Relaxed surfaces of Ti2MoTl (P4/mmm)

Miller indices refer to the conventional cell with roughly a = 3.3 Å, c = 6.5 Å. A slab's termination, or an adsorbate's site, needn't be the most stable one. Unless it was free, the lattice is the bulk crystal's, which may come from another functional.

A (001) slab (2 Mo, 4 Ti and 2 Tl atoms, net moment 0.2 μB), relaxed in r2SCAN with the first 3 atoms held:
8
Lattice="3.3144 0 0 0 3.3144 0 0 0 25.7318" pbc="T T F"
Tl 1.657 1.657 11.958
Ti 0 0 13.774
Mo 1.657 1.657 15.17
Ti 0 0 7.346
Mo 1.657 1.657 8.709
Ti 0 0 10.125
Ti 0 0 16.6
Tl 1.657 1.657 18.444

A (001) slab (8 Mo, 16 Ti and 8 Tl atoms), relaxed in r2SCAN:
32
Lattice="3.3144 0 0 0 13.2575 0 0 0 27.5475" pbc="T T F"
Tl 1.657 8.258 7.306
Tl 1.657 11.628 7.306
Ti 0 0.104 9.107
Ti 0 6.525 9.107
Ti 0 9.943 9.13
Ti 0 3.314 9.162
Mo 1.657 1.68 10.534
Mo 1.657 4.949 10.534
Mo 1.657 8.265 10.543
Mo 1.657 11.622 10.543
Ti 0 0 11.931
Ti 0 3.314 11.945
Ti 0 6.629 11.931
Ti 0 9.943 11.932
Tl 1.657 1.654 13.781
Tl 1.657 4.975 13.781
Tl 1.657 8.283 13.767
Tl 1.657 11.603 13.767
Ti 0 0 15.617
Ti 0 3.314 15.615
Ti 0 6.629 15.617
Ti 0 9.943 15.602
Mo 1.657 1.636 17.004
Mo 1.657 4.993 17.004
Mo 1.657 8.309 17.013
Mo 1.657 11.578 17.013
Ti 0 3.314 18.418
Ti 0 6.733 18.44
Ti 0 9.943 18.385
Ti 0 13.153 18.44
Tl 1.657 1.629 20.242
Tl 1.657 4.999 20.242
